Relaxed structures: HfTiBr6

Superlattices of HfTiBr6 and HfTiCl6 were built with (0001) interfaces. Each has n planes of Br and then n of Cl, and n was varied. Each stands free: its atoms and lattice relaxed, so the two kinds of layer share one in-plane lattice. The two pure crystals are given unstrained, in the same structure.

HfTiBr6 (P-31m), spin-polarized, relaxed in rev-vdW-DF2 (VASP):
{"group": "P-31m", "cell": {"a": 6.644, "c": 6.072}, "sites": [["Br", "6k", 0, 0.3215, 0.2545], ["Hf", "1a", 0, 0, 0], ["Ti", "1b", 0, 0, 0.5]]}

HfTiBr3Cl3 (P31m), 1 + 1 superlattice, spin-polarized, relaxed in rev-vdW-DF2 (VASP):
{"group": "P31m", "cell": {"a": 6.497, "c": 5.953}, "sites": [["Br", "3c", 0, 0.6716, 0.745], ["Cl", "3c", 0, 0.3061, 0.2544], ["Hf", "1a", 0, 0, 0.0043], ["Ti", "1a", 0, 0, 0.4973]]}

HfTiBr3Cl3 (P-31m), 2 + 2 superlattice, spin-polarized, relaxed in rev-vdW-DF2 (VASP) (doubtful):
{"group": "P-31m", "cell": {"a": 6.499, "c": 11.895}, "sites": [["Br", "6k", 0, 0.3281, 0.3745], ["Cl", "6k", 0, 0.3063, 0.8804], ["Hf", "2e", 0, 0, 0.2454], ["Ti", "1a", 0, 0, 0], ["Ti", "1b", 0, 0, 0.5]]}

HfTiBr3Cl3 (P31m), 3 + 3 superlattice, spin-polarized, relaxed in r2SCAN+D3(BJ) (VASP):
{"group": "P31m", "cell": {"a": 6.513, "c": 17.996}, "sites": [["Br", "3c", 0, 0.3217, 0.7477], ["Br", "3c", 0, 0.6715, 0.5752], ["Br", "3c", 0, 0.6774, 0.9226], ["Cl", "3c", 0, 0.3039, 0.4134], ["Cl", "3c", 0, 0.3066, 0.0913], ["Cl", "3c", 0, 0.6957, 0.2496], ["Hf", "1a", 0, 0, 0.0105], ["Hf", "1a", 0, 0, 0.3317], ["Hf", "1a", 0, 0, 0.6587], ["Ti", "1a", 0, 0, 0.1683], ["Ti", "1a", 0, 0, 0.4964], ["Ti", "1a", 0, 0, 0.835]]}

HfTiBr3Cl3 (P31m), 3 + 3 superlattice, spin-polarized, relaxed in rev-vdW-DF2 (VASP) (doubtful):
{"group": "P31m", "cell": {"a": 6.499, "c": 17.844}, "sites": [["Br", "3c", 0, 0.3276, 0.7515], ["Br", "3c", 0, 0.6718, 0.5778], ["Br", "3c", 0, 0.672, 0.9189], ["Cl", "3c", 0, 0.3064, 0.4146], ["Cl", "3c", 0, 0.3064, 0.0888], ["Cl", "3c", 0, 0.6934, 0.2483], ["Hf", "1a", 0, 0, 0.005], ["Hf", "1a", 0, 0, 0.3316], ["Hf", "1a", 0, 0, 0.6648], ["Ti", "1a", 0, 0, 0.1683], ["Ti", "1a", 0, 0, 0.4959], ["Ti", "1a", 0, 0, 0.8349]]}

HfTiCl6 (P-31m), spin-polarized, relaxed in rev-vdW-DF2 (VASP):
{"group": "P-31m", "cell": {"a": 6.234, "c": 5.852}, "sites": [["Cl", "6k", 0, 0.3182, 0.2548], ["Hf", "1a", 0, 0, 0], ["Ti", "1b", 0, 0, 0.5]]}
